Relaxed crystal structures

Sc4Zr5 (R-3m), relaxed in r2SCAN:
{"group": "R-3m", "cell": {"a": 3.262, "c": 70.075}, "sites": [["Zr", "3a", 0, 0, 0], ["Zr", "6c", 0, 0, 0.0745], ["Zr", "6c", 0, 0, 0.1488], ["Sc", "6c", 0, 0, 0.2224], ["Sc", "6c", 0, 0, 0.2961]]}

Zr5Cl4 (P-3m1), relaxed in r2SCAN:
{"group": "P-3m1", "cell": {"a": 3.399, "c": 21.059}, "sites": [["Zr", "1a", 0, 0, 0], ["Zr", "2d", "1/3", "2/3", 0.1185], ["Zr", "2d", "1/3", "2/3", 0.4434], ["Cl", "2d", "1/3", "2/3", 0.7983], ["Cl", "2c", 0, 0, 0.3603]]}

Zr5Ti4 (P6/mmm), relaxed in r2SCAN:
{"group": "P6/mmm", "cell": {"a": 4.882, "c": 9.097}, "sites": [["Zr", "1a", 0, 0, 0], ["Zr", "2e", 0, 0, 0.3251], ["Zr", "2d", "1/3", "2/3", 0.5], ["Ti", "4h", "1/3", "2/3", 0.1605]]}

Sc4Zr5 (P-6m2), relaxed in r2SCAN:
{"group": "P-6m2", "cell": {"a": 5.035, "c": 9.552}, "sites": [["Sc", "1a", 0, 0, 0], ["Sc", "2g", 0, 0, 0.3276], ["Sc", "1f", "2/3", "1/3", 0.5], ["Zr", "1d", "1/3", "2/3", 0.5], ["Zr", "2h", "1/3", "2/3", 0.1673], ["Zr", "2i", "2/3", "1/3", 0.1674]]}

Sc4Zr5 (P6/mmm), relaxed in r2SCAN:
{"group": "P6/mmm", "cell": {"a": 5.048, "c": 9.573}, "sites": [["Zr", "1a", 0, 0, 0], ["Sc", "2e", 0, 0, 0.3243], ["Sc", "2d", "1/3", "2/3", 0.5], ["Zr", "4h", "1/3", "2/3", 0.1653]]}

Zr5Cu4 (I4/mmm), relaxed in r2SCAN:
{"group": "I4/mmm", "cell": {"a": 3.251, "c": 30.692}, "sites": [["Zr", "2a", 0, 0, 0], ["Zr", "4e", 0, 0, 0.1064], ["Zr", "4e", 0, 0, 0.2151], ["Cu", "4e", 0, 0, 0.4477], ["Cu", "4e", 0, 0, 0.3392]]}
